Relaxed crystal structures

Cs3As7 (P21/m), relaxed in r2SCAN+rVV10:
{"group": "P2_1/m", "cell": {"a": 10.057, "b": 8.035, "c": 9.396, "beta": 97.68}, "sites": [["Cs", "2e", -0.0272, 0.25, 0.2313], ["Cs", "2e", 0.6618, 0.25, 0.8499], ["Cs", "2e", 0.4671, 0.25, 0.3368], ["As", "2e", 0.2543, 0.25, 0.9648], ["As", "2e", 1.021, 0.25, 0.8608], ["As", "4f", 0.3386, 0.0203, 0.8389], ["As", "2e", 0.0411, 0.25, 0.6178], ["As", "4f", 0.2556, 0.0917, 0.6005]]}

Cs3As7 (P21/m), no spin, relaxed in r2SCAN+rVV10:
{"group": "P2_1/m", "cell": {"a": 9.396, "b": 8.036, "c": 10.056, "beta": 97.71}, "sites": [["Cs", "2e", 0.15, 0.25, 0.3382], ["Cs", "2e", 0.663, 0.25, 0.5328], ["Cs", "2e", 0.7687, 0.25, 0.0271], ["As", "2e", 0.0353, 0.25, 0.7455], ["As", "2e", 0.1392, 0.25, 0.979], ["As", "2e", 0.3822, 0.25, 0.9591], ["As", "4f", 0.1612, 0.0203, 0.6614], ["As", "4f", 0.3996, 0.0917, 0.7446]]}

Cs3As7 (R3), relaxed in r2SCAN+rVV10:
{"group": "R3", "cell": {"a": 9.844, "c": 13.952}, "sites": [["Cs", "9b", 0.4256, 0.0043, 0.914], ["As", "3a", 0, 0, 0.0708], ["As", "9b", 0.7802, -0.0009, -0.0079], ["As", "9b", 0.8502, -0.0041, 0.8305]]}

Cs3As7 (P21/m), relaxed in PBEsol:
{"group": "P2_1/m", "cell": {"a": 8.61, "b": 8.227, "c": 10.672, "beta": 90.92}, "sites": [["Cs", "2e", 0.2167, 0.25, 0.1469], ["Cs", "2e", 0.7585, 0.25, 0.9521], ["Cs", "2e", 0.7655, 0.25, 0.4264], ["As", "2e", 0.0242, 0.25, 0.6936], ["As", "2e", 0.2005, 0.25, 0.5213], ["As", "2e", 0.4338, 0.25, 0.6367], ["As", "4f", 0.1177, 0.0322, 0.8258], ["As", "4f", 0.3845, 0.0926, 0.8338]]}

Cs3As7 (P21), relaxed in r2SCAN+rVV10:
{"group": "P2_1", "cell": {"a": 7.268, "b": 7.489, "c": 13.645, "beta": 95.23}, "sites": [["Cs", "2a", 0.1307, 0.3395, 0.2879], ["Cs", "2a", 0.706, 0.27, 0.9683], ["Cs", "2a", 0.7158, 0.2267, 0.4516], ["As", "2a", 0.0201, 0.3366, 0.6922], ["As", "2a", 0.195, 0.2159, 0.5706], ["As", "2a", 0.4854, 0.1715, 0.6693], ["As", "2a", 0.254, 0.5006, 0.8069], ["As", "2a", 0.1567, 0.1921, 0.8515], ["As", "2a", 0.5396, 0.4642, 0.7397], ["As", "2a", 0.3814, -0.0072, 0.8002]]}

Cs3As7 (P21/m), no spin, relaxed in r2SCAN+rVV10:
{"group": "P2_1/m", "cell": {"a": 7.671, "b": 7.707, "c": 12.632, "beta": 89.7}, "sites": [["Cs", "2e", 0.2054, 0.25, 0.2639], ["Cs", "2e", 0.7018, 0.25, 0.9694], ["Cs", "2e", 0.7511, 0.25, 0.4386], ["As", "2e", 0.0023, 0.25, 0.6865], ["As", "2e", 0.2261, 0.25, 0.558], ["As", "2e", 0.4761, 0.25, 0.6738], ["As", "4f", 0.126, 0.0859, 0.8416], ["As", "4f", 0.4084, 0.0084, 0.7877]]}

Cs2NaAs7 (P21), relaxed in r2SCAN+rVV10:
{"group": "P2_1", "cell": {"a": 7.351, "b": 7.597, "c": 11.795, "beta": 92.19}, "sites": [["Cs", "2a", 0.1618, 0.34, 0.2587], ["Cs", "2a", 0.6805, 0.3143, 0.9517], ["Na", "2a", 0.7338, 0.3052, 0.4441], ["As", "2a", -0.0322, 0.3046, 0.703], ["As", "2a", 0.1237, 0.1947, 0.5488], ["As", "2a", 0.435, 0.2258, 0.6207], ["As", "2a", 0.1861, 0.4993, 0.8115], ["As", "2a", 0.1616, 0.1859, 0.8735], ["As", "2a", 0.445, 0.517, 0.7019], ["As", "2a", 0.3917, 1.031, 0.7809]]}

Cs3As11 (C2), relaxed in r2SCAN+rVV10:
{"group": "I2", "cell": {"a": 8.959, "b": 14.964, "c": 7.747, "beta": 94.16}, "sites": [["Cs", "2a", 0, 0.52, 0], ["Cs", "2b", 0, 0.8287, 0.5], ["Cs", "2b", 0, 0.2698, 0.5], ["As", "4c", 0.1246, 0.047, 0.2381], ["As", "4c", 0.1991, 0.1592, 1.026], ["As", "4c", 0.1279, 0.9057, 0.0682], ["As", "4c", 0.8532, 0.0781, 0.246], ["As", "2a", 0, 0.2655, 0], ["As", "4c", 0.2649, 0.9399, 0.8248]]}

Cs3As11 (P1), no spin, relaxed in r2SCAN+rVV10:
{"group": "P1", "cell": {"a": 9.211, "b": 9.272, "c": 7.606, "alpha": 70.66, "beta": 98.27, "gamma": 58.59}, "sites": [["Cs", "1a", 0.52, 0.04, 0.53], ["Cs", "1a", 0.2184, 0.563, 0.7665], ["Cs", "1a", 0.8599, 0.5109, 0.3178], ["As", "1a", 0.0799, 0.0229, 0.2983], ["As", "1a", 0.8726, 0.1388, 0.703], ["As", "1a", 0.1444, 0.2074, 1.048], ["As", "1a", 0.6799, 0.4021, 0.7779], ["As", "1a", 0.194, 0.737, 0.243], ["As", "1a", 0.9154, 0.8648, -0.028], ["As", "1a", 0.7395, 0.2201, 0.1328], ["As", "1a", 0.1818, 0.0652, 0.822], ["As", "1a", 0.8523, 0.5171, 0.8267], ["As", "1a", 0.3839, 0.731, 1.0594], ["As", "1a", 0.6769, 1.011, 0.0903]]}

Cs3As7 (P-1), no spin, relaxed in r2SCAN+rVV10:
{"group": "P-1", "cell": {"a": 7.316, "b": 7.485, "c": 13.455, "alpha": 90.23, "beta": 94.42, "gamma": 91.35}, "sites": [["Cs", "2i", 0.1255, 0.1739, 0.2876], ["Cs", "2i", 0.7152, 0.2369, 0.9652], ["Cs", "2i", 0.7149, 0.3091, 0.4561], ["As", "2i", 0.0329, 0.314, 0.6978], ["As", "2i", 0.1955, 0.1883, 0.5711], ["As", "2i", 0.4881, 0.1467, 0.6637], ["As", "2i", 0.2737, 0.4776, 0.8099], ["As", "2i", 0.1727, 0.1689, 0.8568], ["As", "2i", 0.5529, 0.4392, 0.7366], ["As", "2i", 0.3845, 0.9678, 0.7974]]}

Cs2LiAs7 (P21), relaxed in r2SCAN+rVV10:
{"group": "P2_1", "cell": {"a": 7.402, "b": 7.468, "c": 11.413, "beta": 96.2}, "sites": [["Cs", "2a", 0.1326, 0.34, 0.2292], ["Cs", "2a", 0.7163, 0.2221, 0.4396], ["Li", "2a", 0.5527, 0.2479, 0.9743], ["As", "2a", 0.0358, 0.3512, 0.7221], ["As", "2a", 0.1928, 0.2196, 0.574], ["As", "2a", 0.476, 0.156, 0.6906], ["As", "2a", 0.2777, 0.4993, 0.8617], ["As", "2a", 0.1553, 0.1989, 0.9118], ["As", "2a", 0.5581, 0.4392, 0.7846], ["As", "2a", 0.3673, 0.9897, 0.8497]]}
